Relaxed point defects in WLi6Zn3Ga2S12 (P222)

Each is one defect in a periodic cell, named by the atoms that it adds and removes. Nearby atoms may have rearranged, and its site needn't be the most stable one. Unless it was free, the lattice is the bulk crystal's, which may come from another functional.

One interstitial Cu atom (CuGa8Li24S48W4Zn12, net moment 1 μB), relaxed in r2SCAN with the lattice free:
97
Lattice="-10.9046 -0.0114 0 5.441 -10.8163 0 -10.8933 10.8106 16.6121" pbc="T T T"
W -5.46 -10.824 -0.001
Li -2.731 -8.132 0.006
Li 2.714 -8.112 0.016
Li -8.18 -2.706 0.006
Li -2.721 -2.714 0.016
W -5.451 -0.014 -0.001
S -4.194 -9.583 1.306
S 1.252 -9.579 1.3
S -6.717 -6.665 1.299
S -1.262 -6.664 1.291
S -4.194 -4.173 1.299
S 1.255 -4.162 1.291
S -6.717 -1.254 1.306
S -1.259 -1.247 1.3
Li -5.451 -8.126 2.993
Li -0.004 -8.123 2.992
Li -8.19 -5.42 3.032
Li -2.721 -5.417 3.032
Li -5.46 -2.712 2.993
Li -0.002 -2.703 2.992
Li -8.176 -0.011 3.035
Li -2.724 -0.005 3.022
S -4.064 -6.818 4.285
S 1.383 -6.817 4.286
S -6.847 -4.02 4.285
S -1.39 -4.009 4.286
S -9.511 -1.419 4.289
S -4.058 -1.412 4.277
S -12.294 1.391 4.277
S -6.841 1.397 4.289
Zn -5.455 -5.419 5.574
Zn -0.003 -5.413 5.573
Ga -8.183 -2.727 5.609
Ga -2.728 -2.71 5.607
Zn -10.911 -0.015 5.559
Zn -5.441 -0.006 5.559
Ga -13.624 2.689 5.607
Ga -8.169 2.706 5.609
S -9.514 -4.074 6.929
S -4.065 -4.058 6.919
S -12.296 -1.364 6.917
S -6.827 -1.374 6.914
S -4.056 1.343 6.917
S -9.525 1.353 6.914
S -12.287 4.037 6.919
S -6.838 4.053 6.929
Zn -8.176 -0.011 8.177
Zn -2.722 -5.392 8.267
Li -10.94 -2.743 8.259
Li -5.449 -2.717 8.292
Zn -2.724 -0.005 8.265
Li -10.903 2.695 8.292
Li -5.412 2.722 8.259
Zn -13.63 5.371 8.267
S -6.834 -4.102 9.645
S -9.518 4.081 9.645
S -1.395 -4.064 9.672
S -9.507 -1.389 9.659
S -4.047 -1.362 9.653
S -12.305 1.341 9.653
S -6.845 1.368 9.659
S -14.957 4.043 9.672
Ga -8.182 -2.845 10.966
Ga -2.733 -2.724 10.979
Zn -11.016 -0.03 11.009
Cu -8.176 -0.011 11.018
Zn -5.336 0.009 11.009
Ga -13.619 2.702 10.979
Ga -8.17 2.824 10.966
Zn -16.349 5.392 11.009
Zn -10.896 5.398 11.035
S -12.307 -1.437 12.326
S -6.858 -1.427 12.293
S -14.949 1.405 12.326
S -9.494 1.406 12.293
S -12.267 3.973 12.315
S -6.832 4.026 12.332
S -14.961 6.769 12.332
S -9.526 6.822 12.315
Li -13.628 -0.016 13.605
Li -16.361 2.685 13.638
Li -13.607 5.364 13.599
Li -8.186 5.431 13.599
Li -16.336 8.098 13.638
Li -8.176 -0.011 13.712
Li -10.909 2.675 13.666
Li -10.884 8.12 13.666
S -12.169 1.23 15.301
S -6.715 1.261 15.311
S -15.086 4.136 15.309
S -9.629 4.145 15.298
S -17.612 6.648 15.309
S -12.164 6.65 15.298
S -15.078 9.534 15.31
S -20.529 9.554 15.301
W -16.349 5.392 16.608
W -10.896 5.398 16.6
